Relaxed structures from a DFT study of CO2 adsorbed on hydroxylated monoclinic HfO2(-111), with 2.3 terminal OH and 2.3 bridging OH per nm²

They can include metastable forms and reference structures, such as a clean host or a free molecule. Learned potentials proposed many of the starting structures, and made any amorphous part.

A slab (CH12Hf36O80), relaxed in r2SCAN+rVV10 with the first 45 atoms held:
129
Lattice="11.8704 0 0 -4.9449 11.0328 0 0 0 28" pbc="T T F"
H 5.751 0.775 5.004
H 0.148 4.439 5
H 6.411 8.122 5.001
O 6.536 0.742 5.556
O 0.933 4.409 5.553
O 7.196 8.091 5.554
H 7.313 2.317 5.789
H 1.708 5.995 5.787
H -3.897 9.674 5.787
O 7.827 3.063 6.194
O 2.221 6.74 6.193
O -3.384 10.418 6.194
O 10.59 0.437 6.717
O 4.985 4.115 6.717
O -0.62 7.793 6.717
O 4.18 0.523 6.891
O -1.425 4.201 6.891
O 4.84 7.878 6.891
O 1.743 1.992 7.309
Hf 9.5 2.307 7.263
O 8.008 5.67 7.308
Hf 3.895 5.984 7.263
O 2.403 9.348 7.307
Hf -1.71 9.662 7.263
Hf 6.26 0.164 7.485
O 8.253 0.694 7.528
Hf 3.756 2.563 7.468
Hf 0.655 3.841 7.484
O 2.648 4.372 7.528
Hf -1.849 6.241 7.467
Hf 6.92 7.519 7.484
O -2.957 8.05 7.527
Hf 4.416 9.918 7.467
Hf 0.508 0.409 7.787
Hf 6.774 4.087 7.787
Hf 1.168 7.764 7.787
O 5.817 2.115 8.188
O 0.213 5.793 8.187
O 6.478 9.47 8.187
O -0.555 2.245 8.378
O 5.71 5.923 8.378
O 0.104 9.6 8.378
O 8.502 3.201 8.729
O 2.897 6.879 8.728
O -2.708 10.556 8.728
O 3.702 2.764 9.434
O -1.903 6.447 9.43
O 4.35 10.114 9.44
O 6.616 0.147 9.789
O 1.011 3.831 9.788
O 7.266 7.505 9.789
O 0.207 0.3 9.94
O 6.469 3.97 9.944
O 0.863 7.654 9.933
Hf 5.498 1.971 10.296
Hf -0.113 5.66 10.296
Hf 6.137 9.341 10.317
Hf -0.265 2.279 10.541
Hf 0.384 9.635 10.522
O 4.221 0.413 10.62
O -1.379 4.093 10.611
Hf 6.003 5.953 10.561
O 4.889 7.762 10.636
O 9.629 1.681 10.669
Hf 8.514 3.491 10.746
O 4.024 5.358 10.678
O -1.594 9.038 10.661
Hf 2.919 7.17 10.756
Hf -2.706 10.845 10.753
Hf 8.383 0.11 11.006
Hf 2.76 3.796 10.979
Hf -2.857 7.476 10.975
O 1.778 1.796 11.347
O 8.047 5.474 11.329
O 2.405 9.147 11.351
O 7.244 1.936 11.514
O 1.642 5.64 11.502
O -3.984 9.302 11.511
O 4.551 3 11.842
O -1.063 6.692 11.839
O 5.217 10.374 11.872
O -0.273 2.54 12.566
O 5.991 6.151 12.604
O 0.342 9.865 12.569
O 8.807 3.527 12.904
O -2.431 10.874 12.923
O 3.218 7.233 12.959
O 2.423 3.656 13.076
O -3.199 7.329 13.072
O 3.096 10.985 13.114
Hf 1.48 1.698 13.494
Hf 7.755 5.332 13.486
Hf 2.031 9.041 13.457
O 5.587 1.363 13.722
O 0.003 5.083 13.702
Hf 7.579 1.921 13.8
Hf 4.5 3.186 13.803
Hf 1.988 5.61 13.795
Hf -1.129 6.896 13.801
O 6.164 8.748 13.797
Hf -3.674 9.254 13.812
Hf 5.193 10.691 13.894
O 0.244 0.116 13.982
Hf -1.247 3.501 14.022
O 6.511 3.739 14.004
O 0.878 7.455 13.98
Hf -0.64 10.819 14.044
Hf 5.029 7.029 14.143
O 9.666 1.629 14.382
O 4.054 5.188 14.402
O -1.568 8.921 14.391
O 3.26 1.653 14.574
O -2.319 5.337 14.558
O 3.783 8.974 14.69
O 0.424 2.731 15.08
O 6.778 6.299 15.078
O 1.053 10.063 15.078
H 0.934 3.469 15.502
H 1.578 10.826 15.461
H 7.228 7.044 15.552
O 7.322 1.257 15.703
O 1.681 5.066 15.72
O 7.973 8.652 15.718
C 4.549 9.011 15.844
O 4.999 10.15 16.097
H 8.106 1.149 16.249
H 2.439 5.068 16.311
O 4.807 7.878 16.294
H -3.128 8.65 16.293

A slab (CH12Hf36O80), relaxed in r2SCAN+rVV10 with the first 45 atoms held:
129
Lattice="11.8704 0 0 -4.9449 11.0328 0 0 0 28" pbc="T T F"
H 5.751 0.775 5.004
H 0.148 4.439 5
H 6.411 8.122 5.001
O 6.536 0.742 5.556
O 0.933 4.409 5.553
O 7.196 8.091 5.554
H 7.313 2.317 5.789
H 1.708 5.995 5.787
H -3.897 9.674 5.787
O 7.827 3.063 6.194
O 2.221 6.74 6.193
O -3.384 10.418 6.194
O 10.59 0.437 6.717
O 4.985 4.115 6.717
O -0.62 7.793 6.717
O 4.18 0.523 6.891
O -1.425 4.201 6.891
O 4.84 7.878 6.891
O 1.743 1.992 7.309
Hf 9.5 2.307 7.263
O 8.008 5.67 7.308
Hf 3.895 5.984 7.263
O 2.403 9.348 7.307
Hf -1.71 9.662 7.263
Hf 6.26 0.164 7.485
O 8.253 0.694 7.528
Hf 3.756 2.563 7.468
Hf 0.655 3.841 7.484
O 2.648 4.372 7.528
Hf -1.849 6.241 7.467
Hf 6.92 7.519 7.484
O -2.957 8.05 7.527
Hf 4.416 9.918 7.467
Hf 0.508 0.409 7.787
Hf 6.774 4.087 7.787
Hf 1.168 7.764 7.787
O 5.817 2.115 8.188
O 0.213 5.793 8.187
O 6.478 9.47 8.187
O -0.555 2.245 8.378
O 5.71 5.923 8.378
O 0.104 9.6 8.378
O 8.502 3.201 8.729
O 2.897 6.879 8.728
O -2.708 10.556 8.728
O 3.707 2.773 9.434
O -1.903 6.461 9.434
O 4.361 10.133 9.44
O 6.625 0.145 9.801
O 1.01 3.834 9.777
O 7.274 7.515 9.798
O 0.205 0.299 9.947
O 6.473 3.975 9.941
O 0.863 7.657 9.939
Hf 5.503 1.975 10.297
Hf -0.116 5.656 10.294
Hf 6.132 9.345 10.321
Hf -0.266 2.284 10.54
Hf 5.998 5.961 10.538
O 4.227 0.417 10.597
O -1.391 4.095 10.578
O 4.876 7.762 10.598
Hf 0.395 9.638 10.552
O 9.637 1.675 10.712
Hf 8.513 3.488 10.749
O 4.023 5.361 10.679
O -1.586 9.04 10.682
Hf -2.692 10.861 10.742
Hf 2.9 7.172 10.752
Hf 8.383 0.099 11.028
Hf 2.758 3.805 10.975
Hf -2.848 7.474 10.985
O 1.779 1.811 11.332
O 8.041 5.475 11.343
O 2.42 9.144 11.37
O 7.241 1.945 11.522
O 1.621 5.628 11.501
O -3.963 9.311 11.526
O 4.557 3.004 11.849
O -1.068 6.672 11.86
O 5.175 10.277 11.893
O -0.246 2.65 12.547
O 6.007 6.245 12.568
O 0.367 9.901 12.587
O 8.793 3.553 12.913
O 3.195 7.176 12.912
O -2.361 10.906 12.895
O 2.444 3.683 13.076
O -3.201 7.342 13.101
O 3.081 11.009 13.131
Hf 1.478 1.716 13.467
Hf 7.752 5.365 13.481
Hf 2.13 9.034 13.517
O 0.221 0.146 13.685
Hf -3.617 9.344 13.721
O 5.594 1.399 13.768
Hf 7.596 1.933 13.811
Hf 4.495 3.213 13.809
O -0.006 5.094 13.785
Hf 1.98 5.61 13.82
Hf -1.122 6.901 13.823
O 6.32 8.714 13.856
Hf 5.155 10.581 13.94
Hf -1.258 3.485 14.029
O 6.514 3.78 14.038
Hf 4.994 7.156 14.025
O 0.894 7.461 14.012
Hf -0.6 10.831 14.056
O 9.666 1.611 14.368
O 4.071 5.253 14.44
O -1.615 8.921 14.404
O 3.257 1.677 14.569
O -2.349 5.344 14.574
O 3.903 8.958 14.557
O 0.415 2.687 15.083
O 6.63 6.309 15.135
O 1.072 10.064 15.112
H 0.934 3.421 15.504
H 1.594 10.809 15.512
O 7.34 1.332 15.74
O 1.714 4.992 15.741
H 6.383 5.585 15.721
O -3.857 9.745 15.827
O 5.874 10.468 16.005
H 8.137 1.251 16.272
H 2.51 4.952 16.277
C 6.994 10.171 16.462
O 7.138 10.311 17.786
H -3.831 10.043 18.001
